Relaxed structures from a DFT study of an O vacancy near the interface of amorphous HfO2 on amorphous InGaZn4O7

They can include metastable forms and reference structures, such as a clean host or a free molecule. Learned potentials proposed many of the starting structures, and made any amorphous part.

A periodic cell (Ga22Hf80In22O313Zn88, charge +1, net moment 1 μB), relaxed in HSE06:
525
Lattice="11 11 0 -11 11 0 0 0 26.5684" pbc="T T T"
O -6.598 8.623 0.113
O 4.431 8.618 0.075
O -0.049 7.117 0.543
O -0.057 18.109 0.529
O 2.97 6.477 0.629
O 2.958 17.485 0.639
In 1.475 2.525 0.856
O -4.21 8.971 0.892
O 6.81 8.971 0.863
O -1.277 9.502 0.866
In 1.481 13.517 0.853
O -1.269 20.493 0.87
Zn 0.167 10.792 1.047
Zn -3.652 7.1 1.101
Zn -3.648 18.1 1.09
Zn 0.165 21.796 1.05
O -4.828 5.547 1.309
O -4.82 16.547 1.304
Zn -8.13 8.384 1.402
Zn 2.882 8.391 1.364
O 1.89 9.986 1.438
Zn -5.1 12.801 1.422
Zn 5.908 12.799 1.415
O 1.307 4.491 1.47
O -9.122 9.983 1.459
In 8.005 10.517 1.544
O -5.833 10.984 1.503
O 5.178 10.979 1.468
O 1.303 15.481 1.465
In -3.009 10.517 1.554
Zn 4.423 6.006 1.942
O -0.128 1.591 2.017
O -0.127 12.586 2.016
Zn 4.419 17.022 1.951
Zn 3.342 11.079 2.15
Zn -0.82 7.917 2.185
Zn -7.672 11.079 2.167
Zn -0.821 18.913 2.177
O -3.18 12.438 2.274
O 7.825 12.437 2.264
Zn 5.569 9.179 2.439
Zn -5.446 9.165 2.473
O -8.373 12.878 2.481
O 2.631 12.871 2.478
O 5.393 14.23 2.585
O -5.623 14.252 2.568
O -2.11 4.122 2.689
Zn -4.09 4.369 2.702
O -2.109 15.118 2.692
Zn -4.088 15.367 2.703
Ga -1.695 2.364 2.759
O -2.563 7.242 2.779
O -6.752 7.827 2.837
O 4.266 7.836 2.794
Ga -1.693 13.359 2.762
O -2.566 18.235 2.77
Zn 1.482 5.188 3.224
Zn 1.479 16.181 3.216
O 7.063 9.96 3.547
O 3.463 5.468 3.621
O -3.94 9.959 3.561
O 3.46 16.447 3.616
Zn 0.988 1.858 3.727
O 0.116 6.507 3.669
Zn 0.991 12.854 3.724
In -7.263 14.226 3.743
In 3.739 14.221 3.74
O 0.114 17.507 3.657
O -0.716 9.168 3.92
O -0.732 20.166 3.918
O -7.015 10.58 4.015
O 3.995 10.569 3.995
In -1.964 5.699 4.127
In -1.961 16.698 4.125
O 1.735 3.546 4.439
Zn -2.783 8.659 4.406
Zn 8.212 8.653 4.393
Zn -5.215 11.219 4.397
Zn 5.788 11.217 4.396
O 1.732 14.541 4.435
O -1.039 1.877 4.493
Ga 3.706 7.143 4.49
O -1.034 12.875 4.496
Ga 3.667 18.101 4.54
O -3.921 4.879 4.623
O 2.217 8.345 4.61
O -3.92 15.882 4.622
O 2.199 19.346 4.599
Zn -0.856 10.937 4.724
Zn 10.137 10.939 4.72
Ga 0.421 7.943 4.786
Ga 0.407 18.945 4.78
O -5.982 13.085 5.037
O 5.009 13.077 5.043
O -9.722 11.308 5.1
O 1.29 11.313 5.104
Ga -8.262 10.035 5.18
Ga 2.751 10.045 5.178
Zn -4.637 14.375 5.509
Zn 6.355 14.371 5.505
O -2.731 7.191 5.667
O -5.947 7.407 5.69
O 5.064 7.42 5.675
O -2.726 18.191 5.663
Zn 1.013 4.659 5.94
O -0.983 4.947 5.863
Zn 1.033 15.673 5.929
O -0.969 15.954 5.86
Zn -1.448 3.049 6.097
Zn -4.485 6.149 6.083
O -2.094 10.437 6.121
O 8.91 10.444 6.125
Zn -1.438 14.055 6.097
Zn -4.483 17.152 6.085
O 2.327 17.059 6.348
O 2.275 6.031 6.417
O -4.985 10.861 6.384
O 6.024 10.864 6.379
O 0.053 7.935 6.576
O 0.066 18.932 6.576
Ga 1.188 1.334 6.664
Ga 1.192 12.344 6.665
O -3.234 13.43 6.745
O 7.761 13.43 6.748
Zn -5.643 8.993 6.769
Zn 5.358 9.001 6.768
Zn -6.329 12.314 6.771
Zn 4.668 12.306 6.778
O 0.438 2.964 6.937
O -7.69 9.526 6.889
O 3.345 9.575 6.884
O 0.449 13.98 6.933
O -5.643 15.53 6.905
O 5.36 15.525 6.904
Ga -3.315 11.519 6.951
Ga 7.686 11.522 6.956
In -1.549 6.561 7.321
In -1.543 17.563 7.321
Zn -0.828 9.566 7.366
O -8.144 12.139 7.418
O 2.852 12.161 7.435
Zn -0.828 20.562 7.36
Zn 3.686 5.275 7.506
Zn 3.697 16.29 7.504
Zn 1.903 7.558 7.641
Zn 1.962 18.613 7.589
O 0.155 0.254 7.737
O 0.146 11.268 7.732
O -3.366 5.532 8.004
O -3.369 16.533 7.999
O -4.658 8.349 8.369
O 6.337 8.346 8.37
In -4.42 14.669 8.437
In 6.58 14.668 8.435
Ga -8.336 10.449 8.478
Ga 2.668 10.45 8.476
O -5.751 13.028 8.507
O 5.249 13.028 8.51
Zn 0.643 3.886 8.728
O -0.315 5.582 8.737
Zn 0.644 14.892 8.728
O -0.332 16.573 8.743
O -1.614 19.389 8.75
O -1.607 8.392 8.758
O -3.296 11.264 8.758
O 7.701 11.264 8.763
O 2.606 4.127 8.938
O 3.499 6.88 8.899
O 1.482 9.057 8.853
O 2.608 15.141 8.931
O 3.511 17.886 8.876
O 1.489 20.055 8.865
Zn -7.673 13.341 9.222
Zn 3.323 13.348 9.22
Ga 0.259 0.912 9.461
Zn -6.367 8.355 9.482
Zn 4.627 8.352 9.475
Ga 0.26 11.917 9.459
In -4.262 6.465 9.62
O 4.197 10.248 9.613
O -6.8 10.252 9.606
Zn -5.251 11.533 9.613
Zn 5.741 11.54 9.625
In -4.261 17.46 9.621
O -0.304 2.581 9.82
In -3.294 9.345 9.808
In 7.698 9.345 9.804
O -8.943 11.76 9.844
O -0.299 13.586 9.821
O 2.055 11.75 9.851
O -5.639 15.893 10.05
O 5.362 15.899 10.049
In -0.065 8.939 10.291
In -0.073 19.928 10.277
O -0.872 10.872 10.401
O 10.13 10.86 10.397
Zn -2.74 12.361 10.441
Zn 8.253 12.356 10.443
O -3.626 14.128 10.415
O 7.369 14.124 10.413
In 3.314 5.491 10.472
Ga -0.728 5.924 10.467
In 3.316 16.507 10.467
Ga -0.736 16.921 10.475
O -2.572 6.121 10.888
O -4.928 7.996 10.869
O 6.054 7.98 10.868
O -2.58 17.119 10.898
O 0.509 7.13 11.086
O -4.088 10.987 11.096
O 6.901 10.981 11.102
O -6.918 13.085 11.056
O 4.078 13.083 11.054
O 0.497 18.131 11.09
Zn -5.421 14.344 11.375
Zn 5.571 14.347 11.373
O -2.066 8.868 11.496
In -7.665 10.985 11.539
In 3.338 10.974 11.545
O -2.085 19.863 11.489
Zn -2.579 4.27 11.643
O -0.581 4.557 11.715
Zn -2.583 15.274 11.658
O -0.584 15.559 11.729
Zn -0.234 2.628 11.775
Zn -0.239 13.63 11.776
O -9.394 9.821 11.955
O 1.605 9.803 11.953
O 2.293 4.603 12.093
O 3.705 6.894 12.107
O 2.307 15.608 12.095
O 3.707 17.931 12.058
Zn 2.05 7.948 12.172
Zn -1.585 10.622 12.245
Zn 9.419 10.611 12.239
Zn 2.05 18.966 12.166
O -1.923 12.608 12.31
O 9.082 12.595 12.3
Zn -8.243 13.678 12.411
Zn 2.751 13.671 12.405
Zn -2.702 7.386 12.551
Ga 5.165 7.941 12.569
Ga -5.836 7.955 12.572
O -6.288 9.745 12.595
O 4.709 9.724 12.607
Zn -2.711 18.392 12.562
Zn -4.632 10.794 12.941
O 1.027 1.844 12.977
Zn 6.366 10.779 12.951
O 1.021 12.84 12.974
Zn 0.538 5.456 13.082
Zn 0.565 16.452 13.078
O -5.855 15.013 13.179
O 5.146 15.009 13.18
O -4.463 7.035 13.428
O 6.527 7.038 13.449
O -7.27 11.95 13.471
O 3.727 11.928 13.472
O -2.819 4.099 13.57
Zn 3.488 5.13 13.614
O -2.829 15.115 13.588
Zn 3.485 16.093 13.643
Zn -9.958 10.859 13.697
Zn 1.051 10.864 13.688
O 1.377 7.132 13.795
O -4.459 12.624 13.79
O 6.538 12.611 13.796
O 1.393 18.126 13.778
O -1.45 6.659 13.893
O -0.804 9.989 13.89
Ga -2.733 13.283 13.88
Ga 8.264 13.269 13.863
O -1.48 17.675 13.917
O -0.806 20.968 13.879
Zn -4.509 5.088 13.981
Zn -4.527 16.095 14.005
Zn -0.277 8.136 14.342
O -3.839 9.604 14.287
O 7.157 9.592 14.307
Zn -0.253 19.118 14.334
O 2.962 3.214 14.426
O 2.948 14.19 14.41
O -0.075 4.272 14.649
Zn -6.935 10.264 14.608
Zn 4.077 10.262 14.635
O -6.49 8.208 14.732
Hf -6.19 13.243 14.684
Hf 4.804 13.225 14.693
O -0.082 15.287 14.652
O 4.491 8.207 14.77
O -8.825 9.725 14.911
O 2.18 9.739 14.92
Hf 1.133 2.693 14.975
Hf 1.116 13.7 14.975
O 9.283 12.523 15.196
O -1.702 12.551 15.21
Hf -1.723 5.264 15.366
O 3.119 5.772 15.438
Hf 2.553 7.718 15.419
Hf 8.743 10.326 15.383
Hf -2.276 10.358 15.37
Hf -1.744 16.259 15.365
O 3.101 16.754 15.448
Hf 2.574 18.709 15.429
Hf -4.5 7.852 15.525
O -3.731 5.901 15.617
Hf 6.491 7.87 15.553
O -10.027 11.865 15.598
O 0.95 11.868 15.591
O -3.768 16.911 15.65
O -6.247 11.706 16.035
O 4.777 11.693 16.047
O 5.095 14.772 16.042
O -2.531 8.36 16.1
O -5.877 14.79 16.056
O -2.551 19.365 16.148
O 0.633 7.991 16.178
O 0.642 18.902 16.163
O -2.808 3.768 16.25
O -2.827 14.774 16.269
O -3.499 11.499 16.525
O -0.79 10.027 16.638
O 7.528 11.449 16.569
O -0.73 20.983 16.601
O 1.813 3.315 16.807
O 1.808 14.314 16.8
Hf -9.682 10.288 16.87
Hf 1.266 10.3 16.854
O -5.608 6.579 17.017
O -5.127 9.116 17.003
O 5.801 9.114 17.01
Hf 3.379 4.608 17.093
O -1.173 6.048 17.15
O 5.394 6.599 17.136
Hf 3.378 15.615 17.124
O -8.102 8.768 17.201
O 2.882 8.785 17.222
Hf 8.72 13.068 17.233
O -1.24 17.027 17.169
Hf -2.304 13.072 17.271
Hf -4.414 4.714 17.374
Hf -4.421 15.747 17.409
Hf -0.941 8.067 17.46
Hf -0.891 19.038 17.462
Hf 5.863 11.043 17.686
Hf -5.161 11.083 17.661
O -0.764 3.506 18.059
O -9.049 11.71 18.078
O 1.943 11.698 18.065
O -0.761 14.518 18.09
Hf -6.519 7.932 18.186
Hf 4.359 7.937 18.212
O -0.838 1.03 18.278
O 2.94 6.207 18.262
O -0.833 12.049 18.288
O 7.237 13.86 18.344
O 2.987 17.219 18.309
O -3.736 13.955 18.399
Hf 0.906 2.307 18.507
Hf 0.912 13.306 18.499
O 4.881 15.245 18.498
O -6.135 15.275 18.5
O 0.328 20.408 18.644
O -3.33 5.803 18.742
O 0.283 9.428 18.665
O -2.283 8.695 18.905
O -3.361 16.915 18.856
O -2.233 19.697 18.909
O -6.248 9.881 18.971
O 7.518 11.299 19.018
O -3.458 11.382 18.968
O 4.877 9.74 19.106
O 2.318 3.792 19.207
Hf -1.476 5.076 19.188
O 5.062 12.429 19.202
O -5.91 12.494 19.203
O 2.332 14.793 19.185
Hf -1.447 16.088 19.209
O 0.329 17.875 19.326
O 0.374 6.924 19.387
Hf -1.618 10.62 19.565
Hf 9.391 10.619 19.569
O -5.357 7.433 19.833
Hf 1.874 5.671 20.051
Hf -6.816 14.22 20.083
Hf 4.178 14.207 20.084
Hf 1.869 16.677 20.061
Hf -3.339 7.702 20.294
Hf 7.222 12.98 20.327
Hf -3.249 18.649 20.252
O -2.348 3.63 20.383
Hf 1.076 8.755 20.356
Hf -3.778 13.007 20.362
O -2.34 14.671 20.441
Hf 1.083 19.761 20.36
O 0.642 1.997 20.514
O 2.896 7.595 20.463
O 2.417 10.296 20.547
O 0.669 12.988 20.51
O -8.589 10.301 20.568
Hf -6.637 10.971 20.554
Hf 4.371 10.954 20.589
O 2.777 18.566 20.605
O -0.048 4.683 20.707
O -0.024 15.666 20.705
O -1.984 12.144 20.846
O 9.005 12.126 20.846
O -1.997 6.416 20.895
O -1.922 17.444 20.926
O -0.093 21.348 21.048
O -0.102 10.335 21.055
O -5.114 14.438 21.102
O 5.89 14.395 21.095
O 3.564 4.994 21.174
O 3.348 12.647 21.206
O -7.66 12.661 21.19
O 3.556 15.959 21.178
O -2.637 9.527 21.276
O 8.406 9.508 21.297
O -4.825 11.506 21.409
O 6.184 11.497 21.428
Hf -0.967 2.736 21.568
Hf -0.929 13.738 21.556
Hf -6.303 7.403 21.668
Hf 4.641 7.431 21.712
Hf -9.408 11.706 21.838
Hf 1.596 11.687 21.842
O -6.284 9.453 21.899
O 6.674 7.97 21.976
O 4.705 9.456 21.961
O -0.053 8.011 22.078
O -0.019 19.007 22.067
O -4.282 7.994 22.153
O 1.425 6.008 22.267
O 1.411 16.953 22.306
Hf -0.768 5.898 22.427
Hf -0.74 16.888 22.477
O -5.264 5.89 22.625
O 5.707 5.921 22.645
O 7.845 13.533 22.644
Hf -4.408 10.045 22.725
Hf 6.667 10.008 22.665
O -3.215 13.514 22.658
Hf -1.126 9.873 22.837
Hf -1.084 20.875 22.838
O -0.148 1.165 22.935
O -0.145 12.158 22.932
Hf 6.541 15.077 22.948
O 1.736 3.293 22.972
O -9.355 9.746 23.021
O 1.689 9.723 23.008
O 1.729 14.277 22.977
Hf -4.462 15.092 22.958
Hf 2.96 4.707 23.125
Hf 2.959 15.691 23.134
O -0.694 3.961 23.177
O -0.706 14.946 23.187
O 3.537 7.298 23.342
O -2.723 5.508 23.392
O -2.74 16.501 23.375
O 3.565 18.285 23.352
Hf 1.485 7.73 23.504
O 8.303 10.894 23.542
Hf 1.543 18.726 23.466
O -2.717 10.899 23.552
O -6.381 14.509 23.63
O 4.624 14.495 23.623
O -2.186 8.301 23.8
O -8.652 12.019 23.79
O 2.354 12.01 23.789
O -2.188 19.284 23.765
Hf -3.886 7.079 24.089
Hf -3.876 18.072 24.085
O -5.272 11.591 24.215
O 5.746 11.612 24.231
O 6.09 8.884 24.427
Hf 0.552 2.474 24.49
O -0.07 6.714 24.473
O -4.952 8.889 24.491
Hf 0.554 13.459 24.492
O -0.05 17.727 24.455
Hf -3.255 12.52 24.636
Hf 7.761 12.516 24.625
O -0.178 9.626 24.702
O -0.21 20.656 24.734
O 2.435 5.705 24.834
Hf -6.941 12.901 24.846
Hf 4.076 12.894 24.845
Zn -1.852 4.152 24.868
O -3.799 14.605 24.948
O 7.191 14.593 24.935
Zn -1.85 15.129 24.89
O 2.455 16.691 24.851
Hf -9.151 10.446 25.011
Hf 1.867 10.44 25.007
O -1.451 2.116 25.075
O -1.458 13.099 25.079
O -5.401 6.122 25.239
O 5.603 6.123 25.236
O 2.162 8.416 25.299
O 2.155 19.421 25.28
Hf -7.085 7.168 25.458
Hf 3.911 7.156 25.456
O 2.409 2.916 25.609
Hf -1.163 8.101 25.646
O 2.408 13.902 25.606
Hf -1.154 19.098 25.633
O -0.006 4.11 25.732
O -7.326 11.04 25.743
O 3.691 11.027 25.731
O -0.004 15.107 25.726
O -2.807 6.979 25.899
O -2.808 17.971 25.877
O 0.816 0.894 26.045
Hf -5.434 10.191 26.049
Hf 5.593 10.193 26.011
O 0.818 11.88 26.038
Zn 5.923 15.41 26.245
O -3.71 11.385 26.293
O 7.315 11.379 26.281
O -5.857 13.602 26.349
Zn -5.073 15.407 26.251
Hf 1.09 5.642 26.4
O 5.133 13.61 26.36
Hf 1.099 16.638 26.4
